Relaxed point defects in Ga2BiP (I-42d)

Each is one defect in a periodic cell, named by the atoms that it adds and removes. Nearby atoms may have rearranged, and its site needn't be the most stable one. Unless it was free, the lattice is the bulk crystal's, which may come from another functional.

One interstitial Ga atom (Bi12Ga25P12, charge +3), relaxed in r2SCAN+rVV10:
49
Lattice="2.9387 -8.8161 -5.7886 2.9387 8.8161 -5.7886 8.8161 -2.9387 5.7886" pbc="T T T"
Bi 5.907 0.012 -11.53
P 8.828 -0.022 -8.675
Bi 5.883 2.945 -8.656
Bi 5.896 -2.956 -8.604
Ga 4.488 1.071 -7.283
Ga 4.404 -4.702 -7.197
Ga 7.415 -1.219 -7.206
Bi 3.099 2.941 -5.855
P 5.865 -5.878 -5.77
P 5.937 -0.039 -5.786
Bi 8.852 -2.977 -5.747
P 11.769 -0.011 -5.749
Ga 4.674 -1.465 -4.378
Ga 7.009 1.525 -4.359
Ga 4.712 -7.349 -4.295
Ga 13.015 -4.466 -4.319
Ga 7.014 -4.386 -4.345
Ga 10.665 -1.555 -4.344
Ga 4.713 4.507 -4.292
Bi 8.879 0.031 -3.01
P 5.806 -2.951 -2.928
P 11.795 -3.009 -2.899
Bi 3.009 0.068 -2.905
P 5.912 2.991 -2.898
Bi 8.679 -5.832 -2.787
Bi 8.871 5.877 -2.838
Ga 10.503 1.869 -1.55
Ga 7.255 -1.798 -1.495
Ga 4.413 1.864 -1.459
Ga 10.305 -10.007 -1.371
Ga 7.326 -7.727 -1.393
Ga 4.412 -4.138 -1.413
Ga 10.31 -4.133 -1.444
Ga 1.507 -1.668 -1.43
Ga 7.393 4.11 -1.429
Ga 8.852 0.188 -0.22
P 8.802 -2.931 -0.055
Bi 5.926 -5.887 0.004
Bi 11.75 -5.888 0
P 2.976 -2.901 -0.015
Bi 5.81 -0.002 0.005
P 8.893 2.891 -0.024
Ga 7.633 -4.363 1.432
Ga 10.032 -7.353 1.456
Ga 4.136 -1.53 1.539
Ga 9.941 -1.481 1.507
Ga 7.554 1.591 1.618
P 8.946 -5.763 2.812
P 8.78 0.024 2.957

One interstitial Ga atom (Bi12Ga25P12, charge +1), relaxed in r2SCAN+rVV10:
49
Lattice="2.9387 -8.8161 -5.7886 2.9387 8.8161 -5.7886 8.8161 -2.9387 5.7886" pbc="T T T"
Bi 5.875 -0.013 -11.545
Bi 5.866 -2.978 -8.701
P 8.786 -0.007 -8.702
Ga 7.268 -1.161 -7.292
Ga 4.417 -4.698 -7.205
Ga 4.394 1.21 -7.241
P 5.889 -5.885 -5.788
Bi 2.952 -2.958 -5.768
Bi 8.819 -2.829 -5.824
P 5.858 0.016 -5.816
Ga 8.835 -5.856 -5.614
Ga 4.697 -1.445 -4.36
Ga 7.06 1.469 -4.375
Ga 4.695 4.398 -4.371
Ga 4.688 -7.325 -4.341
Ga 12.93 -4.435 -4.33
Ga 7.028 -4.342 -4.274
Ga 10.585 -1.44 -4.319
Bi 2.939 -5.862 -2.896
P 5.849 -2.882 -2.875
P 11.774 -2.923 -2.921
Bi 2.898 -0.044 -2.935
Bi 8.816 0.02 -2.909
P 5.902 2.946 -2.946
Bi 8.792 -5.874 -2.696
Ga 7.429 4.213 -1.557
Ga 4.4 -4.109 -1.451
Ga 7.409 -1.778 -1.475
Ga 4.383 1.692 -1.539
Ga 10.303 -10.019 -1.409
Ga 7.267 -7.706 -1.383
Ga 10.382 -4.08 -1.417
Ga 1.441 -1.756 -1.428
Ga 10.283 1.756 -1.445
P 8.826 -8.822 -0.002
Bi 5.872 -5.862 -0.009
P 2.926 -2.945 -0.018
P 8.853 -2.949 -0.027
Bi 5.877 -0.093 -0.017
Bi 11.736 0 -0.005
P 8.808 2.922 -0.003
Ga 7.665 -4.415 1.405
Ga 9.991 -1.475 1.446
Ga 9.985 -7.343 1.466
Ga 4.076 -1.485 1.451
Ga 7.647 1.406 1.54
Bi 5.948 -2.879 2.816
P 8.802 -5.864 2.89
P 8.848 -0.045 2.939

One interstitial Ga atom (Bi12Ga25P12, charge +2, atomic moments summing to 0.7 μB), relaxed in r2SCAN+rVV10:
49
Lattice="2.9387 -8.8161 -5.7886 2.9387 8.8161 -5.7886 8.8161 -2.9387 5.7886" pbc="T T T"
Bi 5.873 -0.009 -11.555
Bi 5.859 -2.991 -8.719
P 8.768 0 -8.703
Ga 7.267 -1.193 -7.31
Ga 4.415 1.187 -7.254
Ga 4.415 -4.675 -7.188
P 5.893 -5.865 -5.776
Bi 2.938 -2.943 -5.751
Bi 8.81 -2.841 -5.783
P 5.873 -0.007 -5.829
Ga 8.838 -5.851 -5.574
Ga 4.705 -1.442 -4.36
Ga 7.073 1.455 -4.409
Ga 4.686 4.395 -4.385
Ga 4.676 -7.322 -4.344
Ga 12.932 -4.431 -4.336
Ga 6.999 -4.324 -4.262
Ga 10.62 -1.442 -4.317
P 5.904 2.933 -2.981
Bi 2.933 -5.855 -2.904
P 5.842 -2.872 -2.857
P 11.776 -2.934 -2.918
Bi 2.915 -0.043 -2.918
Bi 8.813 0.005 -2.933
Bi 8.8 -5.877 -2.724
Ga 7.419 4.153 -1.564
Ga 4.391 -4.111 -1.45
Ga 7.413 -1.766 -1.469
Ga 4.385 1.733 -1.542
Ga 10.296 1.725 -1.464
Ga 10.31 -10.004 -1.405
Ga 7.261 -7.715 -1.399
Ga 10.367 -4.063 -1.406
Ga 1.435 -1.756 -1.431
P 8.825 -8.81 -0.012
Bi 5.885 -5.851 -0.023
P 2.917 -2.944 -0.025
P 8.833 -2.937 0.006
Bi 5.893 -0.086 0.028
Bi 11.755 -0.018 -0.026
P 8.829 2.908 -0.016
Ga 7.643 -4.412 1.433
Ga 10.009 -1.457 1.449
Ga 9.971 -7.337 1.47
Ga 4.03 -1.484 1.456
Ga 7.705 1.395 1.519
Bi 5.913 -2.856 2.836
P 8.797 -5.861 2.893
P 8.864 -0.038 2.954
